Relaxed crystal structures

NaAlC4 (P42/nnm), relaxed in r2SCAN:
{"group": "P4_2/nnm", "origin": 1, "cell": {"a": 5.564, "c": 6.7}, "sites": [["Al", "2a", 0, 0, 0], ["Na", "2b", 0, 0, 0.5], ["C", "8m", 0.1953, 0.1953, 0.1842]]}

Na2C2 (I41/acd), relaxed in r2SCAN:
{"group": "I4_1/acd", "origin": 2, "cell": {"a": 6.721, "c": 12.52}, "sites": [["Na", "16e", 0.1866, 0, 0.25], ["C", "16f", 0.0659, 0.3159, 0.125]]}

Na2C2 (Pnma), relaxed in r2SCAN:
{"group": "Pnma", "cell": {"a": 6.581, "b": 5.135, "c": 7.717}, "sites": [["Na", "4c", 0.0239, 0.25, 0.1688], ["Na", "4c", 0.14, 0.25, 0.5857], ["C", "8d", 0.2474, 0.628, 0.3951]]}

K2MgC4 (I-42d), relaxed in r2SCAN:
{"group": "I-42d", "cell": {"a": 6.852, "c": 12.426}, "sites": [["Mg", "4a", 0, 0, 0], ["K", "8d", 0.6448, 0.25, 0.125], ["C", "16e", 0.1972, 0.1704, 0.1007]]}

Na2C2 (Pa-3), relaxed in r2SCAN:
{"group": "Pa-3", "cell": {"a": 6.583}, "sites": [["Na", "8c", 0.2794, 0.2794, 0.2794], ["C", "8c", 0.0549, 0.0549, 0.0549]]}

KNaC2 (P63/mmc), relaxed in r2SCAN:
{"group": "P6_3/mmc", "cell": {"a": 4.323, "c": 10.102}, "sites": [["K", "2a", 0, 0, 0], ["Na", "2d", "1/3", "2/3", 0.75], ["C", "4f", "1/3", "2/3", 0.1878]]}

KNaC2 (P213), relaxed in r2SCAN:
{"group": "P2_13", "cell": {"a": 7.114}, "sites": [["K", "4a", 0.6606, 0.6606, 0.6606], ["Na", "4a", 0.3466, 0.3466, 0.3466], ["C", "4a", -0.0008, -0.0008, -0.0008], ["C", "4a", 0.8973, 0.8973, 0.8973]]}
